Relaxed structures from a DFT study of self-trapped holes (a peroxide at charge +2) in amorphous In-Ga-Zn oxide (In:Ga:Zn = 1:4:1)

They can include metastable forms and reference structures, such as a clean host or a free molecule. Learned potentials proposed many of the starting structures, and made any amorphous part.

A periodic cell (Ga48In12O102Zn12, charge +2), relaxed in r2SCAN:
174
Lattice="12.8583 0 0 0 12.8583 0 0 0 12.8583" pbc="T T T"
Ga 1.721 9.247 0.006
Ga 6.153 10.122 0.131
O 2.655 10.934 0.098
Ga 11.845 8.179 0.157
In 1.678 12.825 0.316
Ga 6.45 6.659 0.372
Ga 3.42 5.16 0.603
O 7.472 11.414 0.562
O 6.019 1.201 0.687
O 8.079 5.762 0.732
O 10.968 6.531 0.686
O 4.17 3.441 0.944
O 6.694 8.471 0.883
Zn 11.881 11.539 0.877
In 12.346 2.819 0.953
Ga 5.03 12.461 1.234
O 1.373 2.076 1.409
Ga 8.997 11.318 1.621
O 3.408 0.432 1.718
O 8.524 2.85 1.747
O 5.139 10.617 1.661
O 2.042 8.852 1.801
Ga 3.114 2.301 1.95
O 0.664 11.903 1.932
O 11.772 8.894 1.961
O 5.915 6.072 2.101
O 11.172 1.545 2.249
Zn 7.291 4.68 2.322
Zn 3.596 9.767 2.321
Zn 7.03 1.575 2.396
O 11.285 4.151 2.364
O 2.97 5.697 2.357
Ga 11.343 5.993 2.4
O 8.796 9.656 2.558
O 10.604 11.773 2.564
Ga 0.567 8.27 2.683
O 0.227 6.442 2.818
In 6.812 8.727 2.942
O 8.205 12.728 2.941
Ga 9.707 3.381 3.043
O 5.625 0.046 3.174
O 6.395 3.18 3.211
Ga 4.499 6.468 3.179
Ga 10.357 8.933 3.197
Ga 0.4 0.042 3.363
O 11.998 1.427 3.489
O 10.263 7.083 3.469
O 4.627 8.31 3.492
Ga 9.94 0.376 3.601
Ga 1.586 5.475 3.652
O 3.623 2.439 3.757
O 8.714 4.78 3.753
In 3.725 0.062 4.013
O 0.894 3.844 4.035
O 3.381 10.755 4.117
Ga 6.932 11.946 4.071
O 9.592 2.089 4.349
Ga 5.073 3.518 4.322
O 0.534 8.883 4.359
O 6.336 10.231 4.416
O 1.765 0.579 4.487
Ga 8.865 6.403 4.491
O 7.321 7.431 4.504
O 4.61 5.273 4.583
Zn 1.532 10.47 4.636
O 12.792 11.709 4.757
Zn 1.941 2.539 4.906
Zn 12.163 3.038 4.886
Ga 4.644 9.579 5.042
O 2.215 6.465 5.079
O 10.558 9.363 5.06
O 9.944 12.331 5.259
Ga 11.217 11.023 5.411
O 10.973 4.201 5.827
O 7.224 12.464 5.862
O 4.479 0.425 5.976
Zn 9.424 3 6.096
O 5.364 3.089 6.15
In 1.097 7.903 6.147
O 9.168 6.979 6.242
O 12.08 7.03 6.341
O 4.616 8.166 6.333
O 12.569 1.792 6.381
In 3.858 6.14 6.387
Ga 10.601 8.085 6.493
O 1.667 9.915 6.506
In 0.447 12.777 6.62
O 2.347 2.539 6.749
In 7.178 7.564 6.696
O 4.532 10.676 6.723
Ga 8.884 12.684 6.741
Ga 5.656 12.139 6.805
Ga 4.026 1.95 6.864
Ga 11.741 5.323 7.04
O 5.896 5.938 7.024
O 8.23 4.235 7.053
Ga 6.418 4.173 7.198
O 11.809 11.321 7.154
O 9.306 1.466 7.439
O 0.547 4.811 7.608
Ga 2.81 10.809 7.568
O 2.139 7.231 7.845
O 2.107 12.468 7.78
O 9.064 11.289 7.933
O 6.612 9.175 7.979
In 0.59 2.75 8.088
O 3.575 4.886 8.087
Ga 4.79 8.816 8.111
O 10.598 8.779 8.198
O 10.626 5.836 8.42
Ga 10.726 10.614 8.449
O 6.244 12.304 8.527
O 4.398 1.878 8.645
Ga 8.957 5.099 8.608
Ga 1.902 5.457 8.685
O 7.761 6.552 8.782
O 3.306 9.644 8.922
Ga 10.034 2.12 9.001
O 11.534 3.153 9.01
O 5.94 4.061 9.064
Zn 5.84 6.019 9.208
In 7.496 10.685 9.231
O 0.43 0.982 9.325
Ga 4.01 3.565 9.371
O 4.619 7.451 9.416
Ga 5.2 0.53 9.633
O 8.891 3.487 9.624
O 1.989 3.57 9.63
Ga 2.081 8.191 9.573
Ga 1.972 0.029 9.744
In 11.286 7.347 9.818
O 0.271 8.678 9.755
O 3.764 12.321 9.819
O 11.12 10.972 10.191
Zn 7.135 3.093 10.276
O 2.065 6.4 10.27
O 10.596 0.983 10.393
Ga 8.005 7.421 10.446
O 8.312 9.205 10.44
O 1.421 11.273 10.439
Zn 11.405 4.059 10.734
Ga 12.779 10.268 10.702
O 8.087 12.026 10.753
Ga 12.404 1.186 10.946
O 6.198 1.398 10.869
O 12.239 5.766 10.853
O 9.41 6.306 10.854
In 3.676 10.745 11.148
O 4.047 3.298 11.222
O 6.477 6.856 11.312
Ga 4.624 7.741 11.287
O 2.148 1.151 11.444
Ga 2.032 3.038 11.44
O 2.825 8.688 11.363
O 5.377 9.463 11.421
O 10.86 8.464 11.535
Zn 9.724 9.966 11.471
Ga 9.675 12.693 11.49
O 12.796 2.893 11.735
Ga 0.957 6.074 11.702
Ga 6.997 0.049 12.125
O 6.982 3.551 12.183
O 5.305 11.953 12.229
Ga 5.36 2.655 12.447
O 10.145 3.881 12.364
O 12.452 0.25 12.514
O 8.645 1.056 12.462
O 1.86 4.644 12.547
Ga 9.607 5.704 12.585
O 12.825 9.98 12.564
O 4.435 6.503 12.715
Ga 8.626 2.873 12.781
O 0.72 7.497 12.83
O 10.087 11.362 12.791

A periodic cell (Ga48In12O102Zn12, charge +2), relaxed in HSE06:
174
Lattice="12.8583 0 0 0 12.8583 0 0 0 12.8583" pbc="T T T"
Ga 11.847 8.18 0.149
O 2.631 10.952 0.067
Ga 6.14 10.127 0.152
In 1.675 12.835 0.32
Ga 6.444 6.677 0.381
Ga 3.421 5.162 0.607
O 7.465 11.414 0.569
O 6.007 1.203 0.684
O 8.066 5.772 0.725
O 10.949 6.545 0.686
O 4.168 3.442 0.933
O 6.683 8.482 0.917
Zn 11.875 11.561 0.861
In 12.388 2.845 0.987
Ga 5.02 12.466 1.227
O 1.395 2.095 1.41
Ga 8.992 11.319 1.618
O 3.407 0.435 1.718
O 8.529 2.851 1.74
O 5.111 10.632 1.654
O 2.044 8.858 1.782
O 0.654 11.926 1.929
Ga 3.133 2.298 1.952
O 11.78 8.879 1.964
O 5.905 6.066 2.097
O 11.225 1.562 2.256
O 11.284 4.165 2.339
Zn 7.291 4.685 2.321
Zn 3.601 9.746 2.347
Zn 7.022 1.581 2.39
O 2.972 5.694 2.364
Ga 11.348 6.006 2.388
O 10.588 11.805 2.545
O 8.808 9.659 2.565
Ga 0.581 8.26 2.668
O 0.234 6.435 2.812
Ga 9.712 3.39 3.026
In 6.826 8.732 2.963
O 8.193 12.731 2.952
O 5.615 0.044 3.179
O 6.404 3.185 3.222
Ga 4.502 6.464 3.18
Ga 10.366 8.927 3.192
Ga 0.405 0.041 3.373
O 12.007 1.422 3.48
O 10.271 7.084 3.469
O 4.637 8.303 3.501
Ga 9.927 0.383 3.597
O 8.73 4.793 3.741
Ga 1.585 5.466 3.659
O 3.634 2.449 3.753
In 3.729 0.048 4.015
O 0.897 3.838 4.048
O 3.38 10.748 4.13
Ga 6.922 11.955 4.076
O 9.612 2.099 4.332
Ga 5.078 3.521 4.323
O 0.584 8.854 4.347
O 6.329 10.237 4.407
O 1.784 0.574 4.467
Ga 8.872 6.409 4.487
O 7.335 7.443 4.515
O 4.616 5.276 4.584
Zn 1.529 10.464 4.659
O 12.799 11.718 4.774
Zn 1.956 2.526 4.906
Zn 12.172 3.027 4.908
Ga 4.644 9.576 5.049
O 2.212 6.434 5.097
O 10.592 9.367 5.051
O 9.936 12.332 5.252
Ga 11.214 11.037 5.407
O 10.986 4.187 5.854
O 7.219 12.454 5.871
O 4.487 0.429 5.972
Zn 9.423 3.001 6.095
O 5.369 3.099 6.149
In 1.109 7.888 6.143
O 9.178 6.995 6.233
O 12.091 7.027 6.345
O 4.578 8.167 6.336
O 12.603 1.781 6.399
In 3.866 6.135 6.382
Ga 10.619 8.087 6.485
O 1.646 9.899 6.521
In 7.201 7.556 6.711
O 4.522 10.677 6.717
Ga 8.883 12.682 6.739
In 0.432 12.766 6.653
O 2.362 2.545 6.753
Ga 5.647 12.133 6.807
Ga 4.037 1.952 6.858
O 8.225 4.24 7.049
O 5.902 5.952 7.019
Ga 11.747 5.325 7.052
Ga 6.416 4.185 7.197
O 11.786 11.335 7.152
O 9.32 1.458 7.438
O 0.542 4.805 7.635
Ga 2.8 10.79 7.569
O 2.128 7.233 7.849
O 2.094 12.446 7.784
O 9.059 11.288 7.928
O 6.605 9.164 7.964
In 0.601 2.75 8.099
O 3.579 4.893 8.085
Ga 4.785 8.798 8.107
O 10.609 8.776 8.185
O 10.625 5.837 8.424
Ga 10.718 10.604 8.443
O 6.22 12.278 8.532
O 4.415 1.877 8.635
Ga 8.959 5.094 8.604
Ga 1.909 5.465 8.68
O 7.762 6.542 8.787
O 3.31 9.634 8.916
Ga 10.042 2.117 9.004
O 11.547 3.135 9.037
O 5.935 4.065 9.055
Zn 5.842 6.02 9.21
In 7.497 10.685 9.217
O 0.439 0.991 9.337
Ga 4.007 3.558 9.362
O 4.628 7.453 9.426
Ga 5.191 0.523 9.632
O 8.883 3.477 9.599
O 2 3.567 9.631
Ga 2.068 8.194 9.573
Ga 1.96 0.015 9.756
In 11.283 7.343 9.827
O 0.259 8.665 9.761
O 3.752 12.328 9.841
O 11.118 10.957 10.177
Zn 7.127 3.085 10.265
O 2.058 6.403 10.264
O 10.594 0.976 10.398
Ga 7.998 7.426 10.444
O 8.305 9.208 10.416
O 1.414 11.248 10.404
Ga 12.772 10.261 10.697
Zn 11.408 4.059 10.755
O 8.079 12.015 10.75
O 6.194 1.387 10.86
O 12.238 5.772 10.861
O 9.405 6.325 10.856
Ga 12.401 1.193 10.952
O 4.051 3.281 11.212
In 3.674 10.745 11.15
O 6.478 6.88 11.325
Ga 4.616 7.746 11.293
Ga 2.046 3.036 11.439
O 2.816 8.692 11.358
O 2.138 1.156 11.453
O 10.856 8.463 11.533
O 5.354 9.465 11.454
Zn 9.726 9.967 11.45
Ga 9.655 12.699 11.489
Ga 0.959 6.079 11.697
O 12.781 2.887 11.772
Ga 6.987 0.045 12.119
O 6.977 3.54 12.171
O 5.305 11.954 12.23
O 10.107 3.902 12.344
O 8.626 1.063 12.446
Ga 5.36 2.653 12.441
O 12.479 0.213 12.481
O 1.872 4.648 12.534
Ga 9.591 5.715 12.581
O 12.818 9.971 12.556
O 4.434 6.502 12.713
Ga 8.618 2.877 12.776
O 0.715 7.494 12.829
O 10.071 11.368 12.78
Ga 1.714 9.259 12.854

A periodic cell (Ga48In12O102Zn12, charge +1, net moment 1 μB), relaxed in r2SCAN:
174
Lattice="12.8583 0 0 0 12.8583 0 0 0 12.8583" pbc="T T T"
Ga 1.724 9.247 0.013
Ga 6.168 10.132 0.135
O 2.678 10.921 0.132
Ga 11.843 8.171 0.158
Ga 6.437 6.661 0.365
In 1.708 12.818 0.369
Ga 3.428 5.167 0.621
O 7.49 11.421 0.56
O 6.017 1.215 0.696
O 8.069 5.815 0.718
O 10.962 6.535 0.678
O 6.678 8.471 0.885
Zn 11.908 11.518 0.923
In 12.246 2.501 1.032
O 4.156 3.436 0.963
Ga 5.065 12.468 1.264
O 1.371 2.021 1.467
Ga 9.021 11.351 1.637
O 8.349 3 1.699
O 5.165 10.62 1.677
O 3.442 0.432 1.755
O 2.061 8.828 1.8
O 10.494 1.64 1.853
Ga 3.108 2.301 1.982
O 11.795 8.892 1.951
O 0.712 11.899 1.981
O 5.879 6.029 2.079
O 11.3 4.101 2.334
Zn 7.264 4.675 2.348
Zn 3.604 9.774 2.308
Zn 7.04 1.582 2.427
O 2.969 5.693 2.376
Ga 11.348 5.932 2.378
O 8.81 9.657 2.543
O 10.661 11.723 2.547
Ga 0.579 8.234 2.671
O 0.229 6.413 2.804
Ga 9.7 3.317 2.938
In 6.831 8.75 2.938
O 8.272 12.737 2.928
O 5.664 0.045 3.193
Ga 4.5 6.468 3.193
Ga 10.373 8.926 3.178
O 6.384 3.163 3.287
Ga 0.393 0.077 3.395
O 10.292 7.074 3.446
Ga 10.117 0.469 3.519
O 4.647 8.313 3.488
O 11.953 1.344 3.558
O 8.751 4.778 3.702
Ga 1.569 5.441 3.664
O 3.602 2.443 3.788
In 3.748 0.064 4.026
O 0.87 3.829 4.083
O 3.407 10.755 4.109
Ga 7.009 11.96 4.065
O 9.521 2.119 4.334
O 0.555 8.859 4.342
Ga 5.046 3.523 4.357
O 6.37 10.247 4.419
O 1.789 0.553 4.542
Ga 8.883 6.391 4.454
O 7.328 7.417 4.477
O 4.617 5.289 4.607
Zn 1.549 10.456 4.598
O 12.826 11.666 4.748
Zn 12.093 2.901 4.845
Zn 1.906 2.526 4.944
O 10.567 9.359 5.044
Ga 4.669 9.589 5.033
O 2.212 6.451 5.079
O 9.981 12.36 5.203
Ga 11.22 11.031 5.371
O 11.001 4.157 5.829
O 7.26 12.473 5.862
O 4.497 0.43 5.991
Zn 9.387 3.033 6.045
In 1.102 7.899 6.138
O 5.335 3.099 6.182
O 9.173 6.977 6.213
O 12.087 7.023 6.336
O 4.638 8.175 6.327
O 12.567 1.765 6.44
In 3.844 6.152 6.408
Ga 10.607 8.08 6.475
O 1.711 9.9 6.476
In 0.473 12.758 6.585
In 7.181 7.553 6.673
O 4.558 10.684 6.719
Ga 8.947 12.711 6.696
O 2.336 2.521 6.784
Ga 5.691 12.145 6.793
Ga 4.014 1.942 6.885
O 8.207 4.255 7.029
Ga 11.75 5.302 7.017
O 5.882 5.951 7.041
O 11.823 11.303 7.123
Ga 6.399 4.184 7.21
O 9.328 1.486 7.432
O 0.546 4.804 7.624
Ga 2.828 10.807 7.553
O 2.152 7.224 7.834
O 2.096 12.447 7.805
O 9.091 11.315 7.908
O 6.638 9.175 7.973
In 0.576 2.738 8.117
O 3.562 4.877 8.102
Ga 4.814 8.83 8.104
O 10.597 8.774 8.183
O 10.626 5.83 8.394
Ga 10.746 10.613 8.424
O 6.237 12.299 8.529
Ga 8.959 5.097 8.582
O 4.389 1.876 8.663
Ga 1.891 5.45 8.697
O 7.767 6.555 8.771
O 3.32 9.649 8.913
Ga 10.049 2.127 9.001
O 11.543 3.16 9.062
O 5.921 4.069 9.071
Zn 5.847 6.026 9.228
In 7.529 10.711 9.208
O 0.427 0.978 9.382
Ga 3.988 3.561 9.392
O 4.62 7.464 9.409
Ga 5.194 0.523 9.635
O 8.868 3.482 9.587
Ga 2.101 8.191 9.562
O 1.97 3.566 9.659
O 0.289 8.673 9.734
Ga 1.961 0.015 9.768
In 11.285 7.339 9.805
O 3.756 12.326 9.845
O 11.145 10.97 10.165
Zn 7.121 3.08 10.255
O 2.072 6.408 10.27
O 10.605 0.995 10.42
Ga 8.005 7.449 10.424
O 8.325 9.232 10.433
O 1.421 11.268 10.486
Ga 12.78 10.242 10.702
O 8.089 12.045 10.749
Zn 11.415 4.054 10.798
O 12.253 5.77 10.841
O 9.427 6.364 10.841
O 6.188 1.393 10.867
Ga 12.409 1.208 10.998
O 4.024 3.278 11.237
In 3.679 10.75 11.167
O 6.479 6.874 11.291
Ga 4.628 7.752 11.282
O 2.83 8.696 11.362
O 5.381 9.472 11.428
O 2.13 1.141 11.488
Ga 1.998 3.037 11.478
O 10.906 8.502 11.512
Zn 9.749 9.997 11.455
Ga 9.655 12.733 11.516
Ga 0.964 6.072 11.706
O 12.789 2.897 11.804
Ga 6.986 0.06 12.126
O 6.927 3.587 12.139
O 5.307 11.955 12.248
O 10.062 3.924 12.304
O 8.602 1.1 12.444
Ga 5.341 2.658 12.456
O 1.886 4.664 12.545
O 12.431 0.36 12.647
Ga 9.586 5.736 12.57
O 12.839 10.001 12.575
Ga 8.572 2.919 12.75
O 4.44 6.505 12.704
O 0.721 7.505 12.822
O 10.102 11.393 12.776

A periodic cell (Ga48In12O102Zn12), relaxed in r2SCAN:
174
Lattice="12.8583 0 0 0 12.8583 0 0 0 12.8583" pbc="T T T"
Ga 1.737 9.252 0.037
Ga 11.85 8.18 0.181
Ga 6.168 10.146 0.161
O 2.695 10.921 0.15
Ga 6.446 6.669 0.397
In 1.739 12.826 0.395
O 7.49 11.434 0.57
O 6.005 1.23 0.727
Ga 3.439 5.175 0.656
O 10.969 6.554 0.696
O 8.087 5.899 0.761
O 6.661 8.484 0.917
Zn 11.942 11.507 0.935
O 4.192 3.464 1.027
In 12.213 2.347 1.223
Ga 5.078 12.481 1.299
O 1.426 2.054 1.396
Ga 9.033 11.391 1.644
O 10.322 1.71 1.726
O 8.191 3.119 1.722
O 5.171 10.634 1.706
O 3.458 0.438 1.805
O 2.076 8.832 1.824
Ga 3.125 2.313 2.013
O 11.812 8.91 1.973
O 0.766 11.892 2.014
O 5.866 6.033 2.114
Zn 3.613 9.786 2.34
O 11.301 4.12 2.372
O 2.97 5.716 2.407
Ga 11.352 5.933 2.396
Zn 7.025 1.612 2.463
Zn 7.212 4.695 2.474
O 10.699 11.746 2.519
O 8.823 9.688 2.557
Ga 0.592 8.24 2.695
Ga 9.68 3.293 2.84
O 0.233 6.425 2.831
O 8.294 12.764 2.915
In 6.849 8.765 2.963
O 5.688 0.05 3.224
Ga 4.496 6.483 3.236
Ga 10.379 8.939 3.189
Ga 0.456 0.045 3.45
Ga 10.235 0.583 3.363
O 12.102 1.367 3.528
O 6.402 3.134 3.455
O 10.298 7.091 3.46
O 4.66 8.327 3.52
O 8.763 4.772 3.741
Ga 1.567 5.444 3.694
O 3.581 2.451 3.828
In 3.783 0.078 4.067
O 0.871 3.835 4.108
O 3.435 10.764 4.14
Ga 7.063 11.978 4.071
O 9.64 2.167 4.321
Ga 5.011 3.525 4.431
O 0.591 8.858 4.369
O 6.398 10.265 4.44
Ga 8.898 6.391 4.467
O 7.337 7.421 4.496
O 1.833 0.522 4.626
Zn 1.584 10.452 4.64
O 4.617 5.305 4.651
Zn 12.043 2.88 4.842
O 12.855 11.642 4.776
Zn 1.861 2.512 4.986
O 2.216 6.451 5.113
O 10.58 9.382 5.052
Ga 4.697 9.605 5.063
O 10.014 12.421 5.146
Ga 11.212 11.074 5.357
O 11.018 4.174 5.868
O 7.293 12.495 5.867
O 4.522 0.459 6.031
Zn 9.373 3.087 6.005
O 9.187 6.996 6.225
In 1.118 7.907 6.171
O 5.289 3.127 6.258
O 12.1 7.043 6.362
O 4.647 8.186 6.352
O 12.571 1.774 6.477
In 3.837 6.157 6.46
Ga 10.619 8.103 6.485
O 1.743 9.902 6.516
In 0.482 12.768 6.607
In 7.192 7.544 6.695
O 4.585 10.707 6.742
Ga 9.005 12.751 6.658
O 2.318 2.533 6.824
Ga 5.727 12.168 6.802
Ga 3.988 1.945 6.941
O 8.194 4.278 7.031
Ga 11.766 5.318 7.042
O 5.875 5.962 7.086
O 11.82 11.324 7.12
Ga 6.39 4.193 7.258
O 9.353 1.519 7.425
Ga 2.856 10.828 7.587
O 0.551 4.813 7.664
O 2.104 12.459 7.831
O 2.17 7.219 7.863
O 9.112 11.349 7.892
O 6.657 9.18 7.989
Ga 4.834 8.832 8.129
In 0.565 2.74 8.162
O 3.562 4.874 8.157
O 10.606 8.79 8.194
O 10.63 5.846 8.41
Ga 10.757 10.63 8.424
O 6.253 12.324 8.541
Ga 8.968 5.1 8.588
O 4.354 1.88 8.718
Ga 1.89 5.441 8.748
O 7.776 6.558 8.789
O 3.34 9.649 8.934
Ga 10.063 2.142 9.01
O 11.554 3.174 9.125
O 5.922 4.069 9.116
In 7.557 10.734 9.196
Zn 5.861 6.023 9.282
O 0.423 0.972 9.427
O 4.633 7.469 9.436
Ga 3.977 3.564 9.459
O 8.866 3.487 9.576
Ga 2.116 8.192 9.585
Ga 5.19 0.524 9.653
O 1.956 3.569 9.717
O 0.302 8.667 9.75
Ga 1.966 0.019 9.803
In 11.29 7.336 9.831
O 3.766 12.305 9.842
O 11.164 10.975 10.164
Zn 7.143 3.078 10.294
O 2.081 6.416 10.305
O 10.601 1.001 10.443
Ga 8.014 7.468 10.435
O 8.342 9.248 10.427
O 1.44 11.249 10.488
Ga 12.787 10.238 10.717
O 8.08 12.046 10.756
O 6.171 1.4 10.884
Zn 11.436 4.034 10.893
O 12.265 5.765 10.868
O 9.442 6.403 10.861
Ga 12.399 1.204 11.046
In 3.686 10.75 11.184
O 4.013 3.296 11.3
O 6.49 6.887 11.307
Ga 4.641 7.76 11.309
O 2.842 8.697 11.386
O 2.17 1.126 11.502
Ga 1.952 3.024 11.547
O 10.935 8.532 11.525
O 5.391 9.48 11.453
Zn 9.761 10.018 11.454
Ga 9.632 12.758 11.538
Ga 0.969 6.075 11.74
O 12.788 2.862 11.88
Ga 6.964 0.07 12.131
O 6.936 3.6 12.155
O 10.016 3.963 12.31
O 5.295 11.965 12.275
O 8.546 1.122 12.407
Ga 5.353 2.688 12.492
O 1.896 4.681 12.583
Ga 9.573 5.764 12.593
O 12.855 10.008 12.593
O 12.473 0.301 12.664
O 4.456 6.511 12.73
Ga 8.586 2.911 12.822
O 0.73 7.516 12.848
O 10.099 11.412 12.774

A periodic cell (Ga48In12O102Zn12, charge +1, net moment 1 μB), relaxed in HSE06:
174
Lattice="12.8583 0 0 0 12.8583 0 0 0 12.8583" pbc="T T T"
Ga 1.716 9.267 0.004
O 2.649 10.95 0.101
Ga 11.845 8.171 0.155
Ga 6.155 10.139 0.158
Ga 6.436 6.679 0.375
In 1.701 12.838 0.375
Ga 3.429 5.171 0.623
O 7.486 11.42 0.567
O 6.009 1.217 0.692
O 8.061 5.825 0.711
O 10.952 6.543 0.682
O 6.666 8.483 0.919
Zn 11.897 11.55 0.911
In 12.278 2.528 1.027
O 4.149 3.438 0.952
Ga 5.051 12.477 1.256
O 1.381 2.047 1.462
Ga 9.015 11.347 1.641
O 8.359 2.997 1.698
O 5.133 10.639 1.667
O 3.438 0.441 1.755
O 10.557 1.633 1.85
O 2.061 8.841 1.782
Ga 3.116 2.305 1.984
O 11.803 8.874 1.955
O 0.696 11.931 1.977
O 5.877 6.032 2.08
O 11.297 4.106 2.316
Zn 7.27 4.68 2.35
Zn 3.612 9.751 2.337
Zn 7.034 1.593 2.422
O 2.972 5.692 2.381
Ga 11.355 5.937 2.372
O 10.646 11.73 2.543
O 8.82 9.65 2.55
Ga 0.593 8.223 2.657
O 0.238 6.405 2.8
Ga 9.701 3.327 2.933
O 8.266 12.734 2.938
In 6.846 8.746 2.961
O 5.654 0.046 3.195
Ga 4.505 6.464 3.193
Ga 10.383 8.919 3.176
O 6.387 3.17 3.292
Ga 0.386 0.079 3.408
O 10.3 7.071 3.449
Ga 10.111 0.463 3.53
O 4.655 8.306 3.499
O 11.938 1.333 3.568
O 8.763 4.79 3.699
Ga 1.571 5.432 3.67
O 3.609 2.453 3.785
In 3.748 0.055 4.025
O 0.877 3.823 4.095
O 3.406 10.75 4.122
Ga 6.998 11.968 4.067
O 9.523 2.124 4.318
O 0.604 8.831 4.331
Ga 5.049 3.526 4.357
O 6.362 10.251 4.406
O 1.801 0.548 4.522
Ga 8.893 6.397 4.456
O 7.345 7.429 4.495
O 4.622 5.291 4.608
Zn 1.545 10.449 4.62
O 12.831 11.672 4.768
Zn 12.102 2.897 4.859
Zn 1.917 2.512 4.951
O 10.6 9.357 5.039
Ga 4.67 9.587 5.04
O 2.211 6.421 5.097
O 9.973 12.354 5.208
Ga 11.22 11.037 5.373
O 11.009 4.145 5.855
O 7.254 12.461 5.869
O 4.504 0.433 5.984
Zn 9.386 3.029 6.043
In 1.113 7.882 6.133
O 5.342 3.108 6.18
O 9.183 6.99 6.211
O 12.098 7.018 6.344
O 4.602 8.177 6.33
In 3.853 6.149 6.403
O 12.607 1.759 6.451
Ga 10.625 8.079 6.472
O 1.688 9.884 6.491
In 0.46 12.747 6.612
In 7.205 7.547 6.691
O 4.548 10.684 6.713
Ga 8.94 12.706 6.699
O 2.356 2.529 6.79
Ga 5.681 12.139 6.795
Ga 4.029 1.944 6.879
O 8.202 4.258 7.027
Ga 11.755 5.301 7.03
O 5.889 5.966 7.037
O 11.803 11.315 7.126
Ga 6.397 4.198 7.21
O 9.338 1.475 7.432
Ga 2.818 10.788 7.551
O 0.542 4.8 7.65
O 2.146 7.226 7.838
O 2.085 12.425 7.806
O 9.084 11.31 7.909
O 6.631 9.165 7.961
In 0.589 2.74 8.123
O 3.571 4.886 8.1
Ga 4.808 8.812 8.102
O 10.609 8.772 8.175
O 10.626 5.83 8.402
Ga 10.738 10.605 8.421
O 6.215 12.274 8.534
Ga 8.96 5.091 8.576
O 4.411 1.875 8.653
Ga 1.902 5.459 8.691
O 7.77 6.545 8.78
O 3.322 9.639 8.907
Ga 10.055 2.123 9.002
O 11.553 3.143 9.075
O 5.92 4.074 9.063
Zn 5.851 6.029 9.235
In 7.529 10.71 9.201
O 0.438 0.989 9.388
Ga 3.989 3.554 9.382
O 4.63 7.467 9.422
Ga 5.187 0.516 9.636
O 8.865 3.474 9.567
Ga 2.089 8.196 9.563
O 1.986 3.565 9.655
O 0.278 8.663 9.74
Ga 1.949 0.001 9.775
In 11.281 7.337 9.816
O 3.745 12.333 9.866
Zn 7.117 3.073 10.245
O 11.14 10.958 10.155
O 2.066 6.414 10.263
O 10.605 0.988 10.42
Ga 8.002 7.452 10.427
O 8.319 9.234 10.414
O 1.408 11.25 10.455
Ga 12.77 10.234 10.699
O 8.085 12.037 10.749
Zn 11.418 4.063 10.801
O 12.251 5.78 10.85
O 9.426 6.384 10.85
O 6.189 1.382 10.858
Ga 12.408 1.219 10.996
O 4.031 3.261 11.225
In 3.678 10.754 11.174
O 6.48 6.897 11.305
Ga 4.621 7.76 11.29
O 2.821 8.706 11.359
Zn 9.747 9.998 11.444
O 2.118 1.147 11.495
Ga 2.013 3.038 11.471
O 10.905 8.504 11.514
O 5.359 9.476 11.462
Ga 9.643 12.74 11.515
Ga 0.966 6.08 11.701
O 12.784 2.903 11.812
Ga 6.983 0.057 12.123
O 6.926 3.576 12.129
O 10.04 3.937 12.292
O 5.309 11.96 12.25
O 8.593 1.106 12.434
Ga 5.342 2.658 12.451
O 1.899 4.671 12.528
O 12.444 0.365 12.633
Ga 9.578 5.744 12.572
O 12.83 9.999 12.568
O 4.441 6.507 12.704
Ga 8.566 2.924 12.752
O 0.719 7.508 12.821
O 10.088 11.402 12.77
